Relaxed surfaces of BiLi2Hg (F-43m)

Miller indices refer to the conventional cell with roughly a = 6.8 Å. A slab's termination, or an adsorbate's site, needn't be the most stable one. Unless it was free, the lattice is the bulk crystal's, which may come from another functional.

A (111) slab (4 Bi, 4 Hg and 8 Li atoms), relaxed in r2SCAN+rVV10 with the first 6 atoms held:
16
Lattice="5.0257 0 0 -2.5129 4.3524 0 0 0 29.848" pbc="T T F"
Hg 0 0 12.359
Bi 0 2.902 13.385
Li 2.513 1.451 14.411
Li 0 0 15.437
Hg 0 2.902 16.463
Bi 2.513 1.451 17.489
Hg 2.513 1.451 6.531
Li 0 2.902 7.793
Bi 0 0 9.217
Li 2.513 1.451 9.402
Li 0 2.902 10.58
Li 0 0 18.544
Li 0 2.902 19.437
Hg 2.513 1.451 20.544
Bi 0 0 21.49
Li 0 2.902 22.355

A (331) slab (7 Bi, 7 Hg and 14 Li atoms), relaxed in r2SCAN+rVV10 with the first 10 atoms held:
28
Lattice="5.0257 0 0 2.5129 10.9533 0 0 0 25.4663" pbc="T T F"
Hg 2.513 9.8 10.899
Bi 5.026 8.071 11.306
Li 2.513 6.341 11.714
Li 5.026 4.612 12.122
Hg 2.513 2.882 12.529
Bi 5.026 1.153 12.937
Li 5.026 10.377 13.345
Li 2.513 8.647 13.752
Hg 5.026 6.918 14.16
Bi 2.513 5.188 14.568
Hg 2.523 5.923 6.988
Hg 5.041 7.776 7.432
Li 2.52 1.718 8.142
Bi 2.52 10.922 8.16
Li 2.529 8.075 8.823
Li 5.032 10.083 9.243
Li 5.032 5.68 9.43
Bi 2.519 4.18 9.807
Li 5.031 2.225 10.063
Li 5.03 3.336 14.836
Hg 5.034 0.084 15.845
Li 2.518 1.893 15.775
Bi 5.033 9.145 16.107
Li 5.036 5.623 16.708
Li 2.521 7.864 17
Bi 5.03 2.612 17.573
Hg 2.524 5.072 17.923
Li 2.517 2.209 18.792

A (311) slab (7 Bi, 7 Hg and 14 Li atoms), relaxed in r2SCAN+rVV10 with the first 12 atoms held:
28
Lattice="5.0257 0 0 -2.5129 8.3342 0 0 0 28.9251" pbc="T T F"
Li 0 3.031 11.516
Bi 0 0 12.052
Hg 2.513 5.304 12.587
Li 2.513 2.273 13.123
Li 0 7.577 13.659
Bi 0 4.546 14.195
Hg 0 1.515 14.73
Li 2.513 6.819 15.266
Li 2.513 3.788 15.802
Bi 2.513 0.758 16.338
Hg 0 6.061 16.873
Li 0 3.031 17.409
Li 2.513 1.872 7.591
Bi 0 7.415 7.987
Hg 0 3.066 8.103
Li 2.513 5.886 8.059
Li 0 0.292 8.777
Bi 2.513 3.762 10.056
Li 0 5.808 10.35
Hg 2.513 0.683 10.487
Li 0 0.267 17.672
Hg 2.513 3.103 18.554
Bi 2.513 6.17 18.966
Li 0 8.229 19.301
Li 0 4.714 19.874
Bi 0 1.72 20.107
Li 2.513 2.261 21.472
Hg 2.513 4.902 22.025

A (210) slab (14 Bi, 14 Hg and 28 Li atoms), relaxed in r2SCAN+rVV10 with the first 20 atoms held:
56
Lattice="8.7048 0 0 -2.9016 12.9763 0 0 0 25.5849" pbc="T T F"
Hg 0 1.946 11.203
Li 1.451 5.191 11.203
Hg 2.902 8.435 11.203
Li 4.352 11.679 11.203
Bi 5.803 1.298 11.998
Li 7.254 4.542 11.998
Bi 0 7.786 11.998
Li 1.451 11.03 11.998
Li 2.902 0.649 12.792
Hg 4.352 3.893 12.792
Li 5.803 7.137 12.792
Hg -1.451 10.381 12.792
Li 0 0 13.587
Bi 1.451 3.244 13.587
Li 2.902 6.488 13.587
Bi 4.352 9.732 13.587
Li 7.254 2.595 14.382
Hg 0 5.839 14.382
Li 1.451 9.083 14.382
Hg 2.902 12.328 14.382
Li 2.011 12.467 7.143
Bi 4.208 2.142 7.57
Hg 2.71 5.242 7.705
Hg 5.9 10.172 7.955
Li 4.159 7.761 8.102
Li 5.802 4.526 8.237
Li 1.524 1.82 8.429
Hg -1.47 7.262 8.954
Bi 2.726 10.392 8.979
Li 6.641 1.836 9.115
Bi -0.14 4.111 9.136
Li 1.294 7.262 9.066
Li -0.178 9.989 9.085
Hg 4.068 0.128 9.775
Li 3.759 3.137 10.204
Bi -1.667 12.234 10.404
Bi 4.592 6.05 10.535
Li 5.734 9.077 10.649
Li 4.344 1.908 14.877
Bi -0.041 11.949 15.088
Bi 5.937 4.962 15.259
Li -1.716 9.467 15.393
Hg 4.581 7.649 15.858
Bi 7.555 0.687 16.43
Li 0.192 3.825 16.401
Li 4.165 10.73 16.536
Bi 1.642 6.86 16.602
Hg 2.077 1.815 16.715
Li 3.312 4.503 16.817
Li -1.27 6.864 17.122
Li 1.937 12.799 17.276
Hg 5.254 2.643 17.44
Hg 1.411 10.071 17.426
Li -1.958 11.834 17.354
Bi 6.011 9.084 18.005
Li 3.342 8.404 18.466
